Relaxed structures: Pa-3 PtP2(110) on P63/mmc MoSe2(0001)

2 cells of PtP2(110) on 10 of MoSe2(0001), with [001] along [1-100]; the film is strained by +2.4% and +0.4% in the plane and −0.9% along its normal. The learned potential PET-MAD placed the film on the substrate, for up to three pairs of terminations. DFT then relaxed up to 6 Å on each side of the interface, with the rest of the substrate held and the rest of the film rigid, and the same atoms of each slab alone.

The interface (40 Mo, 88 P, 44 Pt and 80 Se atoms), relaxed in r2SCAN+rVV10:
252
Lattice="0 5.733 0 -16.5498 0 0 0 0 60.48" pbc="T T F"
Se -14.89 0.955 6.909
Se -11.58 0.955 6.909
Se -8.27 0.955 6.909
Se -4.96 0.955 6.909
Se -1.65 0.955 6.909
Se -16.545 3.822 6.909
Se -13.235 3.822 6.909
Se -9.925 3.822 6.909
Se -6.615 3.822 6.909
Se -3.305 3.822 6.909
Mo -16.547 1.91 8.563
Mo -13.237 1.91 8.563
Mo -9.927 1.91 8.563
Mo -6.617 1.91 8.563
Mo -3.307 1.91 8.563
Mo -14.892 4.777 8.563
Mo -11.582 4.777 8.563
Mo -8.272 4.777 8.563
Mo -4.962 4.777 8.563
Mo -1.652 4.777 8.563
Se -14.892 0.954 10.212
Se -11.582 0.954 10.212
Se -8.273 0.954 10.212
Se -4.963 0.954 10.212
Se -1.653 0.954 10.212
Se -16.547 3.821 10.212
Se -13.237 3.821 10.212
Se -9.928 3.821 10.212
Se -6.617 3.821 10.212
Se -3.308 3.821 10.212
Se -13.24 1.911 13.497
Se -9.93 1.911 13.497
Se -6.62 1.911 13.497
Se -3.31 1.911 13.497
Se 0 1.911 13.497
Se -14.895 4.777 13.497
Se -11.585 4.777 13.497
Se -8.275 4.777 13.497
Se -4.965 4.777 13.497
Se -1.655 4.777 13.497
Mo -14.895 0.956 15.156
Mo -11.585 0.956 15.156
Mo -8.275 0.956 15.156
Mo -4.965 0.956 15.156
Mo -1.655 0.956 15.156
Mo -13.24 3.822 15.156
Mo -9.93 3.822 15.156
Mo -6.62 3.822 15.156
Mo -3.31 3.822 15.156
Mo 0 3.822 15.156
Se -13.24 1.911 16.816
Se -9.93 1.911 16.816
Se -6.62 1.911 16.816
Se -3.31 1.911 16.816
Se 0 1.911 16.816
Se -14.895 4.777 16.816
Se -11.585 4.777 16.816
Se -8.275 4.777 16.816
Se -4.965 4.777 16.816
Se -1.655 4.777 16.816
Se -14.895 0.956 20.06
Se -11.585 0.956 20.06
Se -8.275 0.956 20.06
Se -4.965 0.956 20.06
Se -1.655 0.956 20.06
Se -13.24 3.822 20.06
Se -9.93 3.822 20.06
Se -6.62 3.822 20.06
Se -3.31 3.822 20.06
Se 0 3.822 20.06
Mo -13.24 1.911 21.719
Mo -9.93 1.911 21.719
Mo -6.62 1.911 21.719
Mo -3.31 1.911 21.719
Mo 0 1.911 21.719
Mo -14.895 4.777 21.719
Mo -11.585 4.777 21.719
Mo -8.275 4.777 21.719
Mo -4.965 4.777 21.719
Mo -1.655 4.777 21.719
Se -14.895 0.956 23.378
Se -11.585 0.956 23.378
Se -8.275 0.956 23.378
Se -4.965 0.956 23.378
Se -1.655 0.956 23.378
Se -13.24 3.822 23.378
Se -9.93 3.822 23.378
Se -6.62 3.822 23.378
Se -3.31 3.822 23.378
Se 0 3.822 23.378
Se -16.512 1.913 26.525
Se -3.302 1.913 26.533
Se -1.638 4.764 26.526
Se -13.192 1.924 26.613
Se -9.925 1.945 26.635
Se -6.624 1.923 26.596
Se -14.858 4.772 26.557
Se -11.542 4.781 26.643
Se -8.287 4.768 26.638
Se -4.965 4.769 26.569
Mo -14.897 0.94 28.207
Mo -4.929 0.949 28.211
Mo -1.626 0.952 28.16
Mo -16.532 3.819 28.198
Mo -3.286 3.823 28.201
Mo -11.545 0.946 28.285
Mo -8.279 0.96 28.255
Mo -9.921 3.826 28.346
Mo -6.592 3.842 28.263
Mo -13.231 3.864 28.262
Se -13.247 1.916 29.825
Se -3.256 1.905 29.841
Se -0.01 1.906 29.837
Se -1.633 4.79 29.844
Se -6.586 1.906 29.851
Se -14.93 4.783 29.906
Se -4.896 4.787 29.915
Se -9.901 1.89 29.973
Se -11.61 4.79 30.017
Se -8.223 4.813 29.962
P -4.942 1.702 32.185
P -13.313 1.593 32.376
P -8.822 3.022 32.783
P -0.681 3.059 32.783
Pt -12.366 5.292 32.942
P -15.525 1.632 33.005
P -7.101 1.628 33.009
Pt -16.425 5.202 33.042
Pt -7.992 5.176 33.005
Pt -4.238 5.306 32.996
P -4.048 3.033 33.715
P -12.268 3.055 33.66
P -10.154 0.129 33.798
P -2.018 0.146 33.796
Pt -10.126 2.327 34.772
Pt -1.91 2.343 34.788
P -15.195 4.521 34.847
P -13.429 0.059 34.919
Pt -14.307 2.309 34.943
P -6.916 4.539 34.898
P -5.19 0.109 34.982
Pt -6.045 2.341 35.011
P -10.162 4.601 35.643
P -1.921 4.61 35.649
P -16.415 1.705 35.968
P -8.136 1.706 35.982
P -11.308 1.705 36.82
P -3.048 1.716 36.84
Pt -16.394 5.205 36.836
Pt -12.216 5.194 36.848
P -13.102 2.961 36.883
P -4.83 2.982 36.916
Pt -8.126 5.206 36.852
Pt -3.948 5.208 36.872
P -16.378 2.966 37.751
P -8.103 2.966 37.751
P -14.311 0.099 37.969
P -6.036 0.099 37.969
P -9.28 0.107 38.859
P -1.005 0.107 38.859
Pt -14.312 2.341 38.862
Pt -10.175 2.342 38.861
Pt -6.037 2.341 38.862
Pt -1.9 2.342 38.861
P -11.073 4.577 38.862
P -2.798 4.577 38.862
P -14.315 4.582 39.754
P -6.04 4.582 39.754
P -12.246 1.715 39.97
P -3.971 1.715 39.97
P -15.486 1.714 40.862
P -7.211 1.714 40.862
P -9.003 2.97 40.862
P -0.728 2.97 40.862
Pt -16.382 5.208 40.861
Pt -12.244 5.206 40.863
Pt -8.107 5.208 40.861
Pt -3.969 5.206 40.863
P -12.24 2.966 41.753
P -3.965 2.966 41.753
P -10.174 0.099 41.971
P -1.899 0.099 41.971
P -13.417 0.107 42.862
P -5.142 0.107 42.862
Pt -14.312 2.342 42.863
Pt -10.174 2.341 42.864
Pt -6.037 2.342 42.863
Pt -1.899 2.341 42.864
P -15.211 4.577 42.865
P -6.936 4.577 42.865
P -10.178 4.582 43.756
P -1.903 4.582 43.756
P -16.383 1.715 43.972
P -8.108 1.715 43.972
P -11.349 1.714 44.864
P -3.074 1.714 44.864
P -13.141 2.97 44.865
P -4.866 2.97 44.865
Pt -16.381 5.206 44.866
Pt -12.245 5.208 44.864
Pt -8.106 5.206 44.866
Pt -3.97 5.208 44.864
P -16.378 2.966 45.756
P -8.103 2.966 45.756
P -14.311 0.099 45.974
P -6.036 0.099 45.974
P -9.28 0.107 46.865
P -1.005 0.107 46.865
Pt -14.312 2.341 46.867
Pt -10.175 2.342 46.866
Pt -6.037 2.341 46.867
Pt -1.9 2.342 46.866
P -11.073 4.577 46.867
P -2.798 4.577 46.867
P -14.315 4.582 47.759
P -6.04 4.582 47.759
P -12.246 1.715 47.975
P -3.971 1.715 47.975
P -15.53 1.7 48.819
P -7.255 1.7 48.819
P -9.037 2.966 48.893
P -0.762 2.966 48.893
Pt -16.404 5.208 48.852
Pt -12.229 5.207 48.882
Pt -8.129 5.208 48.852
Pt -3.954 5.207 48.882
P -12.211 2.967 49.755
P -3.936 2.967 49.755
P -10.163 0.091 50.079
P -1.888 0.091 50.079
Pt -14.319 2.332 50.722
Pt -6.044 2.332 50.722
P -15.169 4.563 50.747
P -6.894 4.563 50.747
P -13.448 0.146 50.825
P -5.173 0.146 50.825
Pt -10.186 2.367 50.968
Pt -1.911 2.367 50.968
P -10.115 4.578 51.923
P -1.84 4.578 51.923
P -16.297 1.684 52.07
P -8.022 1.684 52.07
P -13.253 3.097 52.731
P -4.978 3.097 52.731
Pt -16.173 5.102 52.698
Pt -7.899 5.102 52.698
Pt -12.276 5.258 52.655
Pt -4.001 5.258 52.655
P -11.505 1.689 52.952
P -3.23 1.689 52.952
P -15.414 3.072 53.635
P -7.139 3.072 53.635

The strained slab of Pa-3 PtP2(110) alone (88 P and 44 Pt atoms), relaxed in r2SCAN+rVV10:
132
Lattice="0 5.733 0 -16.5498 0 0 0 0 34.56" pbc="T T F"
P -13.113 1.669 6.44
P -4.838 1.669 6.439
P -8.823 3.03 7.145
P -0.549 3.03 7.146
P -15.317 1.634 7.361
P -7.042 1.634 7.36
Pt -16.309 5.185 7.476
Pt -8.035 5.185 7.476
Pt -12.402 5.322 7.456
Pt -4.127 5.323 7.456
P -12.292 2.986 8.083
P -4.017 2.986 8.083
P -10.185 0.125 8.221
P -1.91 0.125 8.221
Pt -10.125 2.315 9.181
Pt -1.851 2.315 9.181
P -15.17 4.529 9.301
P -6.895 4.529 9.301
P -13.441 0.109 9.379
P -5.167 0.109 9.379
Pt -14.287 2.334 9.386
Pt -6.012 2.335 9.385
P -10.155 4.584 10.063
P -1.88 4.584 10.063
P -16.389 1.712 10.383
P -8.114 1.712 10.383
P -11.292 1.711 11.239
P -3.017 1.711 11.239
P -13.085 2.97 11.315
P -4.811 2.97 11.315
Pt -16.379 5.208 11.263
Pt -12.202 5.199 11.277
Pt -8.104 5.208 11.263
Pt -3.927 5.198 11.277
P -16.358 2.965 12.166
P -8.083 2.965 12.166
P -14.291 0.098 12.384
P -6.016 0.098 12.384
P -9.26 0.106 13.275
P -0.985 0.106 13.275
Pt -14.292 2.34 13.277
Pt -10.155 2.341 13.276
Pt -6.017 2.34 13.277
Pt -1.88 2.341 13.276
P -11.053 4.577 13.278
P -2.778 4.577 13.278
P -14.295 4.582 14.169
P -6.02 4.582 14.169
P -12.226 1.714 14.385
P -3.951 1.714 14.385
P -15.466 1.713 15.277
P -7.191 1.713 15.277
P -8.983 2.969 15.278
P -0.708 2.969 15.278
Pt -16.362 5.207 15.276
Pt -12.224 5.205 15.278
Pt -8.087 5.207 15.276
Pt -3.949 5.205 15.278
P -12.22 2.965 16.169
P -3.945 2.965 16.169
P -10.154 0.098 16.387
P -1.879 0.098 16.387
P -13.397 0.106 17.277
P -5.122 0.106 17.277
Pt -14.292 2.341 17.279
Pt -10.154 2.34 17.28
Pt -6.017 2.341 17.279
Pt -1.879 2.34 17.28
P -15.191 4.577 17.28
P -6.916 4.577 17.28
P -10.158 4.582 18.172
P -1.883 4.582 18.172
P -16.363 1.714 18.388
P -8.088 1.714 18.388
P -11.329 1.713 19.28
P -3.054 1.713 19.28
P -13.121 2.969 19.28
P -4.846 2.969 19.28
Pt -16.361 5.205 19.281
Pt -12.225 5.207 19.279
Pt -8.086 5.205 19.281
Pt -3.95 5.207 19.279
P -16.358 2.965 20.172
P -8.083 2.965 20.172
P -14.291 0.098 20.389
P -6.016 0.098 20.389
P -9.26 0.106 21.28
P -0.985 0.106 21.28
Pt -14.292 2.34 21.282
Pt -10.155 2.341 21.282
Pt -6.017 2.34 21.282
Pt -1.88 2.341 21.282
P -11.053 4.577 21.283
P -2.778 4.577 21.283
P -14.295 4.582 22.174
P -6.02 4.582 22.174
P -12.226 1.714 22.39
P -3.951 1.714 22.39
P -15.51 1.7 23.235
P -7.235 1.7 23.235
P -9.017 2.965 23.308
P -0.742 2.965 23.308
Pt -16.384 5.207 23.268
Pt -12.209 5.207 23.297
Pt -8.109 5.207 23.268
Pt -3.934 5.207 23.297
P -12.191 2.967 24.171
P -3.916 2.967 24.171
P -10.143 0.09 24.494
P -1.868 0.09 24.494
Pt -14.299 2.332 25.138
Pt -6.024 2.332 25.138
P -13.428 0.145 25.24
P -5.153 0.145 25.24
P -15.149 4.562 25.163
P -6.874 4.562 25.163
Pt -10.166 2.366 25.384
Pt -1.891 2.366 25.384
P -10.095 4.577 26.338
P -1.82 4.577 26.338
P -16.277 1.683 26.485
P -8.002 1.683 26.485
P -13.233 3.096 27.147
P -4.958 3.096 27.147
Pt -16.153 5.101 27.113
Pt -7.878 5.101 27.113
Pt -12.256 5.257 27.071
Pt -3.981 5.257 27.071
P -11.485 1.689 27.367
P -3.21 1.689 27.367
P -15.394 3.071 28.051
P -7.119 3.071 28.051
